Relaxed crystal structures

HfSn2O6 (Pnnm), relaxed in r2SCAN:
{"group": "Pnnm", "cell": {"a": 14.376, "b": 4.795, "c": 3.202}, "sites": [["Hf", "2a", 0, 0, 0], ["Sn", "4g", 0.3324, 0.0032, 0], ["O", "4g", 0.1028, 0.3089, 0], ["O", "4g", 0.4347, 0.3049, 0], ["O", "4g", 0.7677, 0.3035, 0]]}

HfSn2O6 (Pnnm), relaxed in PBEsol:
{"group": "Pnnm", "cell": {"a": 14.396, "b": 4.8, "c": 3.204}, "sites": [["Hf", "2a", 0, 0, 0], ["Sn", "4g", 0.3327, 0.0032, 0], ["O", "4g", 0.1024, 0.3082, 0], ["O", "4g", 0.4351, 0.3057, 0], ["O", "4g", 0.7677, 0.3041, 0]]}
